Relaxed structures from a DFT study of Sc substituting for Al at the asymmetric 35.4° grain boundary (1 -4 1)/(-11 -4 5) (Σ27) in L12 Al3Sc

They can include metastable forms and reference structures, such as a clean host or a free molecule. Learned potentials proposed many of the starting structures, and made any amorphous part.

A form of the boundary (Al283Sc105), relaxed in r2SCAN:
388
Lattice="13.5538 0 0.0039 -6.1608 15.6828 -0.0129 1.2968 -4.1634 32.2215" pbc="T T T"
Sc 6.777 0 0
Al -3.08 7.841 0
Sc -1.839 10.456 0.023
Al -0.613 13.069 0.022
Al 0.63 4.505 0.442
Al -0.613 1.886 0.457
Al 1.863 7.115 0.486
Al 3.074 9.726 0.54
Al 4.301 12.328 0.544
Al 5.538 14.946 0.509
Al 4.311 1.177 0.889
Sc 5.56 3.788 0.887
Al 6.776 6.394 0.913
Sc 8 8.992 0.97
Al -4.324 11.616 0.969
Sc -3.074 14.242 0.961
Al 10.475 3.045 1.411
Al -1.83 5.669 1.426
Al 9.23 0.428 1.467
Al -0.598 8.265 1.487
Al 0.621 10.886 1.54
Al 1.847 13.496 1.522
Sc 1.827 2.332 1.891
Al 3.091 4.94 1.902
Sc 4.315 7.557 1.942
Al -5.574 15.402 1.911
Al 5.523 10.159 1.973
Sc 6.75 12.782 1.984
Al 6.795 1.612 2.376
Al 8.018 4.21 2.373
Al 9.269 6.82 2.377
Al -3.055 9.445 2.391
Al -1.833 12.056 2.433
Al -0.593 14.669 2.4
Sc 11.672 0.872 2.884
Al -0.628 3.494 2.853
Sc 0.624 6.093 2.878
Al 1.864 8.711 3.045
Sc 3.054 11.317 3.019
Al 4.284 13.932 2.983
Al 4.332 2.732 3.222
Al 3.033 0.176 3.288
Al 5.607 5.39 3.287
Al -4.348 13.239 3.339
Al 6.797 7.974 3.38
Al 8.004 10.6 3.371
Sc 10.49 4.642 3.775
Al 9.238 2.036 3.868
Sc -0.624 9.813 3.933
Sc 1.848 15.123 3.901
Al -1.79 7.218 3.972
Al 0.633 12.492 4.06
Al 0.51 1.312 4.338
Al 1.749 3.962 4.274
Al 3.085 6.564 4.38
Al 5.493 11.771 4.401
Al 6.718 14.43 4.397
Al 4.291 9.119 4.452
Al 5.541 0.582 4.709
Sc 9.335 8.431 4.707
Sc -1.933 13.767 4.714
Sc 6.79 3.269 4.804
Al 8.133 5.834 4.829
Al -3.094 11.115 4.804
Al 11.734 2.528 5.264
Al 10.489 -0.108 5.396
Al 4.249 4.325 5.36
Al -0.619 5.118 5.407
Sc 2.923 1.843 5.518
Al 0.66 7.556 5.455
Al 2.979 12.969 5.533
Sc 7.939 12.259 5.702
Al -4.398 14.885 5.724
Sc 5.659 6.803 5.786
Al 6.854 9.463 5.805
Al -0.841 11.646 6.127
Al 9.259 3.668 6.183
Sc 1.556 10.231 6.179
Al 8.053 1.076 6.27
Al 10.552 6.16 6.326
Sc 4.486 10.676 6.839
Al 5.498 13.387 6.8
Al 5.482 1.977 6.884
Al 0.316 3.084 6.9
Sc 2.146 5.272 6.853
Al 3.394 8.005 6.918
Al 4.063 -0.198 6.989
Sc 12.98 0.302 6.998
Sc -1.566 8.805 6.954
Al 9.366 10.186 6.988
Al 8.445 7.623 7.2
Sc 0.401 14.285 7.231
Al 10.57 1.848 7.54
Sc -3.068 12.854 7.493
Al 7.401 5.265 7.591
Al 4.928 4.37 7.865
Sc 9.564 -0.728 8.115
Al 7.043 10.943 8.078
Al 2.393 12.347 8.069
Al 2.636 2.472 8.161
Al 1.19 7.534 8.311
Sc -1.042 5.754 8.439
Al -0.189 11.776 8.617
Sc 7.538 2.611 8.717
Al 10.035 4.272 8.671
Sc 6.003 7.992 8.713
Al 7.617 13.577 8.852
Al 2.737 9.936 8.954
Al -2.508 10.515 9.099
Sc 2.346 -0.261 9.212
Al 5.001 1.065 9.226
Al 3.636 6.26 9.289
Al 8.681 9.148 9.344
Al -1.135 2.959 9.454
Al 1.296 4.6 9.501
Sc 4.981 12.362 9.563
Al 7.372 -0.041 9.939
Al -2.418 7.913 9.946
Al -1.259 14.073 9.91
Al 9.922 1.54 9.965
Sc 0.008 9.349 9.991
Sc 8.669 6.41 10.11
Al 6.211 4.971 10.195
Al -3.666 12.701 10.328
Sc 3.752 3.436 10.483
Sc 12.4 0.223 10.596
Al 1.247 1.913 10.597
Al 7.46 11.245 10.639
Al 4.882 9.734 10.732
Al 2.477 8.2 10.89
Sc 1.319 12.964 10.908
Al 9.927 -1.197 11.003
Al 11.143 5.228 11.027
Al 0.031 6.725 10.97
Al 8.668 3.724 11.2
Al -1.172 11.548 11.339
Al 6.231 2.228 11.373
Al 3.708 0.706 11.597
Al 7.369 8.559 11.603
Sc -3.648 10.074 11.65
Al 1.261 -0.803 11.766
Sc 4.953 7.056 11.769
Al 2.487 5.576 11.922
Sc 0.036 4.079 12.047
Al 6.196 13.387 11.955
Al 3.718 11.873 12.12
Al 11.164 2.531 12.152
Al 1.275 10.401 12.305
Sc 8.647 1.042 12.402
Al 6.197 -0.48 12.452
Al -1.208 8.871 12.471
Al 9.882 7.382 12.573
Al 7.428 5.896 12.691
Sc -2.41 13.731 12.719
Al 4.966 4.41 12.862
Al 2.494 2.896 13.024
Al -4.88 12.258 12.957
Al 0.023 1.381 13.14
Sc 6.186 10.745 13.127
Al 11.138 -0.118 13.316
Al 3.721 9.23 13.267
Sc 1.25 7.732 13.423
Al 8.651 -1.636 13.495
Al -1.199 6.227 13.541
Sc 9.902 4.72 13.639
Al 0.063 12.587 13.676
Al 7.44 3.236 13.814
Al -2.402 11.095 13.928
Sc 4.978 1.73 13.964
Al 2.498 0.234 14.146
Al 8.644 9.569 14.086
Al 6.188 8.071 14.19
Sc 13.59 -1.272 14.334
Al 3.724 6.575 14.353
Al 1.267 5.072 14.506
Al 4.949 12.919 14.495
Al -1.188 3.576 14.626
Sc 2.499 11.408 14.713
Al 9.904 2.062 14.769
Al 7.43 0.552 14.937
Al 0.039 9.921 14.863
Sc -2.436 8.417 15.019
Al 4.974 -0.935 15.117
Al 8.663 6.897 15.144
Sc 6.199 5.409 15.286
Al -3.648 13.257 15.322
Al 3.733 3.913 15.444
Al 7.421 11.757 15.51
Sc 1.271 2.415 15.6
Al 12.359 0.904 15.741
Al 4.953 10.246 15.674
Al 2.497 8.746 15.833
Sc 9.885 -0.6 15.915
Al 0.025 7.246 15.984
Al -2.427 5.748 16.109
Al 1.269 13.59 16.096
Al 8.674 4.251 16.234
Sc -1.186 12.097 16.304
Al 6.202 2.75 16.385
Al 3.746 1.251 16.544
Al -3.66 10.592 16.477
Sc 7.428 9.081 16.618
Al 1.278 -0.261 16.709
Al 4.966 7.584 16.774
Al 12.347 -1.76 16.896
Sc 2.5 6.087 16.933
Al 0.036 4.599 17.075
Al 3.725 12.432 17.101
Sc 11.135 3.079 17.199
Al 1.269 10.944 17.281
Al 8.66 1.575 17.356
Al -1.205 9.434 17.449
Sc 6.2 0.088 17.505
Al 9.887 7.92 17.592
Al 3.75 -1.423 17.723
Al 7.432 6.425 17.712
Al 4.975 4.922 17.865
Sc -4.891 12.768 17.884
Al 2.511 3.426 18.028
Al 0.055 1.927 18.133
Al 6.201 11.263 18.072
Al 11.101 0.402 18.29
Sc 3.721 9.767 18.254
Al 1.259 8.26 18.404
Al 8.636 -1.09 18.543
Sc -1.203 6.776 18.579
Al 9.898 5.269 18.677
Al 0.048 13.133 18.723
Sc 7.449 3.764 18.795
Al -2.439 11.615 18.902
Al 4.978 2.266 18.951
Sc 2.512 0.751 19.091
Al 8.676 10.116 19.078
Al 6.205 8.6 19.194
Al 13.579 -0.762 19.261
Al 3.733 7.087 19.356
Sc 11.109 -2.235 19.499
Al 1.271 5.6 19.527
Al -1.183 4.115 19.646
Al 9.907 2.625 19.747
Sc 0.052 10.454 19.816
Al 2.502 11.977 19.766
Al 7.424 1.096 19.913
Al 4.981 -0.377 20.098
Al -2.465 8.965 20.066
Sc 8.663 7.417 20.172
Al 2.503 -1.891 20.263
Al 6.212 5.92 20.296
Sc 3.746 4.44 20.449
Al 7.438 12.299 20.452
Sc 12.347 1.423 20.568
Al 1.33 2.937 20.615
Al 4.991 10.79 20.621
Al 2.468 9.268 20.845
Al 9.871 -0.051 20.88
Al 0.031 7.772 21.018
Al 8.668 4.771 21.249
Al -2.444 6.268 21.191
Al -1.228 12.693 21.215
Sc 7.38 -1.467 21.31
Al 6.222 3.297 21.328
Al 3.817 1.762 21.486
Al 1.239 0.251 21.579
Al 7.452 9.584 21.621
Sc -3.701 11.273 21.622
Sc 4.947 8.06 21.736
Al 12.365 -1.205 21.89
Al 2.488 6.526 22.023
Sc 0.03 5.087 22.109
Sc 8.691 2.148 22.227
Al 9.958 -2.576 22.308
Al 11.117 3.583 22.272
Al -1.223 9.956 22.254
Al 1.327 11.537 22.279
Sc 3.718 -0.866 22.655
Al 7.403 6.897 22.717
Al 9.834 8.538 22.764
Al 0.018 2.348 22.875
Al 5.063 5.237 22.929
Al 3.698 10.431 22.993
Sc 6.353 11.757 23.007
Al 11.207 0.981 23.119
Al 5.962 1.56 23.265
Al 1.082 -2.081 23.366
Sc 2.696 3.505 23.506
Al -1.336 7.224 23.547
Sc 1.161 8.885 23.501
Al 8.888 -0.28 23.601
Sc 9.741 5.742 23.78
Al 7.509 3.962 23.907
Al 6.306 -0.851 24.149
Al 1.656 0.553 24.141
Al 6.063 9.024 24.057
Sc -0.865 12.224 24.103
Al 3.771 7.126 24.353
Al 1.297 6.231 24.627
Sc 11.767 -1.358 24.725
Al -1.871 9.649 24.679
Sc 8.298 -2.789 24.987
Al 0.254 3.874 25.018
Al -0.667 1.311 25.231
Sc -4.281 11.195 25.22
Al 4.636 11.695 25.23
Sc 10.265 2.691 25.264
Al 5.305 3.491 25.3
Al 8.383 8.412 25.318
Al 3.217 9.519 25.334
Al 3.201 -1.891 25.419
Sc 4.213 0.82 25.38
Sc 6.553 6.224 25.365
Al -1.853 5.336 25.893
Al 0.646 10.42 25.948
Sc 7.143 1.265 26.039
Al -0.56 7.829 26.036
Al 9.54 -0.149 26.091
Al 1.845 2.033 26.413
Sc 3.04 4.693 26.432
Al 13.097 -3.389 26.494
Sc 0.76 -0.763 26.516
Al 5.72 -1.473 26.685
Sc 5.776 9.654 26.7
Al 8.039 3.94 26.764
Al 9.318 6.378 26.811
Al -1.79 11.604 26.822
Al 4.45 7.172 26.858
Al -3.035 8.969 26.954
Al 11.793 0.382 27.415
Al 0.566 5.662 27.389
Sc 1.909 8.228 27.414
Sc 10.632 -2.271 27.505
Sc -0.636 3.066 27.512
Al 3.158 10.915 27.509
Al 1.981 -2.934 27.821
Al 3.206 -0.275 27.817
Al 4.408 2.378 27.767
Al 5.614 4.933 27.838
Al 6.95 7.535 27.944
Al 8.189 10.184 27.88
Al 8.066 -0.996 28.158
Al 10.489 4.278 28.246
Sc 6.851 -3.627 28.317
Sc 9.323 1.683 28.285
Al -0.539 9.461 28.35
Sc -1.791 6.855 28.444
Al 0.695 0.897 28.847
Al 1.902 3.523 28.838
Al 13.047 -1.742 28.88
Al 3.092 6.106 28.931
Al 5.666 11.32 28.93
Al 4.367 8.764 28.996
Al 4.415 -2.436 29.235
Sc 5.645 0.179 29.2
Al 6.835 2.785 29.173
Sc 8.075 5.404 29.341
Sc -2.973 10.625 29.334
Al 9.327 8.003 29.366
Al 9.292 -3.173 29.819
Al 10.532 -0.56 29.785
Al 11.754 2.052 29.827
Al -0.57 4.677 29.841
Al 0.681 7.287 29.845
Al 1.904 9.884 29.842
Sc 1.949 -1.286 30.234
Al 3.176 1.338 30.245
Al 14.273 -3.906 30.307
Sc 4.384 3.94 30.276
Al 5.608 6.557 30.317
Sc 6.872 9.164 30.327
Al 6.852 -2 30.696
Al 8.078 0.61 30.679
Al 9.297 3.231 30.731
Al 10.529 5.827 30.793
Al -1.776 8.451 30.807
Al -0.531 11.068 30.751
Al 13.023 -0.119 31.249
Sc 0.699 2.504 31.248
Sc 11.773 -2.746 31.257
Al 1.923 5.103 31.305
Sc 3.139 7.709 31.332
Al 4.388 10.32 31.329
Al 3.161 -3.45 31.709
Al 4.398 -0.832 31.674
Al 5.625 1.771 31.678
Al 6.836 4.381 31.732
Al 8.069 6.991 31.776
Al 9.312 9.611 31.761
Al 9.312 -1.572 32.196
Sc 10.538 1.041 32.196

A form of the boundary (Al283Sc105), relaxed in r2SCAN:
388
Lattice="13.5538 0 0.006 -6.1608 15.6828 -0.0022 1.1245 -4.0137 32.179" pbc="T T T"
Sc 6.777 0 0
Al -3.08 7.841 0
Sc -1.821 10.456 0.001
Al -0.592 13.074 0.002
Al -0.616 1.878 0.462
Al 0.612 4.498 0.469
Al 1.85 7.098 0.486
Al 3.091 9.723 0.481
Al 4.321 12.339 0.482
Al 5.543 14.948 0.481
Al 4.31 1.168 0.934
Sc 5.546 3.78 0.937
Al 6.777 6.396 0.932
Sc 8.019 8.998 0.972
Al -4.311 11.617 0.963
Sc -3.068 14.243 0.977
Al 10.465 3.045 1.423
Al -1.841 5.666 1.44
Al 9.228 0.441 1.452
Al -0.614 8.261 1.482
Al 0.622 10.888 1.475
Al 1.854 13.519 1.464
Sc 1.825 2.323 1.934
Sc 4.311 7.549 1.935
Al 5.548 10.155 1.933
Al -5.556 15.396 1.933
Al 3.075 4.927 1.96
Sc 6.764 12.779 1.965
Al 6.782 1.625 2.427
Al 8.001 4.21 2.431
Al 9.271 6.823 2.398
Al -3.039 9.451 2.41
Al -1.829 12.046 2.423
Al -0.602 14.718 2.415
Sc 11.684 0.861 2.862
Al -0.64 3.482 2.861
Sc 0.596 6.086 2.9
Al 1.853 8.692 2.896
Sc 3.09 11.328 2.89
Al 4.285 13.945 2.927
Al 4.337 2.705 3.319
Al 5.608 5.397 3.318
Al 3.052 0.18 3.371
Al 6.796 7.98 3.373
Al 8.024 10.61 3.374
Al -4.311 13.223 3.358
Sc 10.483 4.649 3.805
Al 9.231 2.044 3.878
Sc -0.581 9.832 3.909
Al 0.647 12.523 3.907
Sc 1.829 15.134 3.877
Al -1.779 7.234 4.047
Al 4.339 9.119 4.346
Al 6.724 14.393 4.332
Al 0.528 1.32 4.425
Al 1.676 3.898 4.358
Al 3.011 6.608 4.391
Al 5.485 11.745 4.38
Sc 9.303 8.443 4.721
Sc -1.835 13.733 4.73
Al 5.578 0.625 4.89
Al 8.09 5.84 4.853
Al -3.008 11.082 4.883
Sc 6.731 3.294 4.966
Al 11.715 2.468 5.23
Al 1.919 10.295 5.178
Al 10.442 -0.132 5.327
Al 4.179 4.409 5.333
Al 2.98 12.996 5.403
Al -0.645 5.06 5.47
Al 0.638 7.6 5.53
Sc 3.016 1.863 5.695
Sc 7.932 12.272 5.703
Al -4.359 14.88 5.747
Sc 5.58 6.89 5.772
Al 6.787 9.503 5.8
Al 9.253 3.645 6.221
Al -0.529 11.621 6.152
Al 8.105 1.102 6.258
Al 10.49 6.191 6.33
Sc 2.045 5.255 6.848
Sc 4.25 10.607 6.824
Al 5.403 13.237 6.757
Sc 12.856 0.029 6.864
Al 3.204 7.968 6.881
Al 4.089 -0.303 7.013
Sc -1.665 8.837 6.968
Al 9.258 10.204 7.003
Al 8.366 7.638 7.202
Sc 0.418 14.39 7.198
Sc 0.124 2.872 7.3
Sc -3.019 12.808 7.442
Al 10.773 1.879 7.63
Al 7.27 5.281 7.552
Al 1.248 9.835 7.575
Al 4.947 3.985 7.785
Al 2.209 12.384 7.929
Sc 9.55 -0.709 8.047
Al 6.856 10.933 8.057
Al 2.625 2.661 8.266
Sc -1.187 5.796 8.475
Al 1.116 7.36 8.468
Sc 7.533 2.686 8.663
Al 9.926 4.331 8.683
Sc 5.913 8.009 8.684
Al -0.368 11.95 8.717
Al 7.545 13.561 8.795
Al 4.93 1.33 8.902
Sc 2.168 -0.109 9.016
Al -2.612 10.551 9.114
Al 3.66 6.176 9.214
Al 8.567 9.198 9.342
Al 1.205 4.684 9.519
Sc 4.877 12.45 9.54
Al -1.361 3.165 9.726
Al 7.28 0.079 9.841
Al 2.568 10.707 9.814
Al -1.394 14.27 9.793
Al 9.801 1.601 9.971
Al -2.511 7.977 9.969
Sc -0.063 9.411 10.008
Al 6.13 5.02 10.131
Sc 8.566 6.47 10.094
Al -3.735 12.794 10.268
Sc 12.332 0.327 10.44
Sc 3.71 3.526 10.541
Al 1.158 2.03 10.564
Al 7.384 11.335 10.607
Al 4.908 9.808 10.716
Al 2.47 8.241 10.773
Sc 1.203 13.109 10.9
Al 9.843 -1.079 10.966
Al -0.056 6.794 10.992
Al 11.038 5.325 11.071
Al 8.588 3.792 11.187
Al 6.15 2.293 11.31
Al -1.281 11.644 11.33
Al 3.665 0.784 11.448
Al 7.3 8.634 11.615
Sc -3.738 10.151 11.643
Al 1.185 -0.697 11.684
Sc 4.893 7.114 11.736
Al 2.424 5.661 11.921
Al 6.117 13.496 11.905
Sc -0.041 4.178 12.101
Al 3.649 11.978 12.097
Al 11.06 2.602 12.181
Al 1.191 10.488 12.297
Al 6.103 -0.392 12.417
Sc 8.534 1.124 12.387
Al -1.288 8.959 12.474
Al 9.79 7.467 12.579
Al 7.348 5.974 12.68
Sc -2.5 13.833 12.681
Al 4.903 4.489 12.864
Al -4.959 12.354 12.921
Al 2.415 2.969 13.015
Al -0.064 1.458 13.103
Sc 6.122 10.847 13.116
Al 3.654 9.321 13.217
Al 11.056 -0.03 13.273
Sc 1.187 7.814 13.398
Al 8.565 -1.543 13.462
Al -1.287 6.315 13.547
Sc 9.807 4.802 13.645
Al -0.028 12.676 13.65
Al 7.348 3.31 13.798
Sc 4.888 1.801 13.917
Al -2.488 11.189 13.913
Al 2.413 0.319 14.098
Al 8.564 9.661 14.08
Al 6.109 8.159 14.177
Sc 13.512 -1.186 14.297
Al 3.655 6.669 14.336
Al 1.191 5.161 14.498
Al 4.879 13.014 14.48
Al -1.278 3.658 14.62
Sc 2.425 11.505 14.678
Al 9.803 2.141 14.758
Al 7.334 0.634 14.92
Al -0.035 10.009 14.851
Sc -2.514 8.508 15.01
Al 4.883 -0.848 15.09
Al 8.573 6.989 15.126
Sc 6.117 5.491 15.27
Al -3.734 13.346 15.3
Al 3.653 3.992 15.428
Al 7.342 11.85 15.498
Sc 1.186 2.493 15.57
Al 12.272 0.982 15.714
Al 4.873 10.337 15.653
Al 2.425 8.842 15.808
Sc 9.797 -0.519 15.89
Al -0.047 7.339 15.961
Al 7.346 -2.006 16.089
Al -2.511 5.835 16.089
Al 8.578 4.331 16.218
Sc -1.265 12.189 16.289
Al 6.107 2.828 16.37
Al 3.659 1.333 16.526
Al -3.74 10.688 16.465
Sc 7.346 9.178 16.609
Al 1.189 -0.179 16.681
Al 4.878 7.678 16.75
Al 12.266 -1.676 16.879
Sc 2.415 6.179 16.908
Al -0.041 4.681 17.053
Al 3.649 12.519 17.089
Sc 11.045 3.162 17.168
Al 8.566 1.661 17.327
Al 1.198 11.036 17.259
Al -1.271 9.529 17.42
Sc 6.107 0.166 17.5
Al 9.81 8.013 17.558
Al 3.653 -1.343 17.699
Al 7.34 6.509 17.68
Al 4.877 5.002 17.843
Sc -4.98 12.856 17.882
Al 2.422 3.511 18.001
Al -0.032 2.01 18.099
Al 6.119 11.351 18.081
Al 11.02 0.482 18.265
Sc 3.644 9.869 18.262
Al 1.183 8.36 18.381
Al 8.56 -1.006 18.529
Sc -1.275 6.868 18.534
Al 9.818 5.355 18.631
Al -0.033 13.214 18.716
Sc 7.345 3.856 18.781
Al -2.524 11.701 18.905
Al 4.878 2.349 18.962
Sc 2.41 0.823 19.063
Al 8.596 10.213 19.075
Al 6.117 8.702 19.164
Al 13.49 -0.684 19.258
Al 3.629 7.181 19.314
Sc 11.032 -2.162 19.497
Al 1.184 5.696 19.499
Al -1.258 4.203 19.6
Al 9.82 2.711 19.704
Sc -0.003 10.547 19.792
Al 2.429 12.062 19.762
Al 7.34 1.182 19.882
Al -2.528 9.069 19.998
Al 4.883 -0.307 20.082
Sc 8.572 7.492 20.078
Al 2.415 -1.826 20.274
Al 6.108 6.009 20.258
Sc 3.639 4.556 20.443
Sc 12.27 1.519 20.536
Al 7.347 12.367 20.495
Al 1.232 3.037 20.564
Al 4.867 10.887 20.73
Al 9.813 0.027 20.849
Al 2.382 9.377 20.869
Al -0.056 7.878 20.992
Al -2.506 6.346 21.108
Al 8.588 4.876 21.187
Al -1.311 12.749 21.213
Sc 7.329 -1.439 21.279
Al 6.062 3.429 21.406
Al 3.623 1.863 21.463
Al 1.147 0.335 21.572
Sc 4.821 8.145 21.638
Al 7.373 9.64 21.614
Sc -3.801 11.343 21.739
Al 12.267 -1.123 21.911
Al 2.401 6.65 22.047
Sc -0.034 5.2 22.084
Sc 8.594 2.259 22.171
Al 11.043 3.693 22.21
Al -1.269 10.07 22.207
Al 1.251 11.591 22.338
Al 9.926 -2.6 22.386
Al 5.964 0.963 22.364
Al 9.893 8.505 22.453
Sc 3.655 -0.78 22.639
Al 7.326 6.986 22.659
Al -0.035 2.472 22.837
Al 4.872 5.494 22.965
Al 11.144 1.119 23.065
Sc 6.364 11.779 23.163
Al 3.602 10.34 23.276
Al 0.987 -1.891 23.383
Al 8.9 -0.28 23.462
Sc 2.619 3.661 23.495
Al -1.394 7.34 23.495
Sc 0.999 8.985 23.516
Al 7.415 4.31 23.71
Sc 9.718 5.874 23.704
Al 5.907 9.009 23.912
Al 1.676 0.737 24.121
Sc -1.019 12.379 24.132
Al 6.322 -0.714 24.25
Al 3.585 7.685 24.394
Al -2.241 9.791 24.549
Al 7.284 1.835 24.604
Al 1.262 6.389 24.627
Sc 11.551 -1.137 24.737
Sc 8.408 8.798 24.879
Sc 8.114 -2.72 24.98
Al 0.166 4.032 24.977
Al -0.727 1.466 25.176
Sc 10.197 2.833 25.211
Al 4.443 11.973 25.166
Al 5.328 3.702 25.298
Sc 6.487 6.416 25.331
Sc -4.324 11.641 25.315
Al 3.128 -1.566 25.422
Sc 4.282 1.063 25.354
Al -1.959 5.48 25.848
Al 0.426 10.568 25.921
Al 9.06 0.049 26.026
Al -0.722 8.025 25.958
Al 12.891 -3.21 26.432
Al 1.745 2.167 26.379
Sc 2.952 4.78 26.406
Sc 0.6 -0.602 26.476
Sc 5.516 9.808 26.484
Al 7.894 4.07 26.648
Al 9.177 6.61 26.708
Al 5.552 -1.326 26.775
Al 4.353 7.261 26.846
Al -3.183 9.202 26.949
Al -1.91 11.802 26.852
Al 6.613 1.375 27.001
Sc 1.801 8.376 27.213
Al 11.54 0.588 27.295
Al 0.442 5.83 27.326
Al 2.953 11.046 27.289
Sc 10.367 -2.062 27.449
Sc -0.771 3.228 27.458
Al 1.808 -2.723 27.847
Al 3.047 -0.075 27.798
Al 4.193 2.551 27.833
Al 5.52 5.062 27.788
Al 6.855 7.772 27.82
Al 8.004 10.35 27.753
Al 10.31 4.436 28.131
Sc 6.703 -3.464 28.302
Al 7.885 -0.853 28.272
Sc 9.113 1.838 28.27
Al -0.699 9.627 28.301
Sc -1.951 7.021 28.373
Al 12.843 -1.553 28.82
Al 0.508 1.06 28.804
Al 1.736 3.69 28.805
Al 5.48 11.491 28.808
Al 2.923 6.273 28.86
Al 4.194 8.966 28.86
Al 4.247 -2.275 29.251
Sc 5.442 0.342 29.288
Al 6.679 2.978 29.282
Sc 7.936 5.584 29.278
Al 9.171 8.188 29.317
Sc -3.152 10.81 29.316
Al 0.531 7.46 29.747
Al 9.133 -3.047 29.763
Al 10.361 -0.376 29.755
Al 11.571 2.219 29.769
Al -0.739 4.847 29.781
Al 1.75 10.045 29.751
Al 14.088 -3.725 30.246
Sc 1.767 -1.109 30.213
Al 2.984 1.515 30.246
Sc 4.221 4.121 30.243
Al 5.456 6.744 30.219
Sc 6.707 9.347 30.245
Al 6.678 -1.848 30.714
Al 7.909 0.782 30.704
Al 9.146 3.409 30.697
Al 10.373 6.004 30.738
Al -0.696 11.229 30.727
Al -1.933 8.625 30.756
Sc 11.6 -2.572 31.201
Al 12.842 0.054 31.215
Sc 0.513 2.672 31.207
Al 1.755 5.274 31.246
Sc 2.986 7.891 31.242
Al 4.222 10.502 31.244
Al 2.988 -3.278 31.697
Al 4.21 -0.669 31.697
Al 5.44 1.947 31.698
Al 6.682 4.572 31.692
Al 7.919 7.172 31.71
Al 9.148 9.792 31.717
Al 9.124 -1.403 32.176
Sc 10.352 1.214 32.178
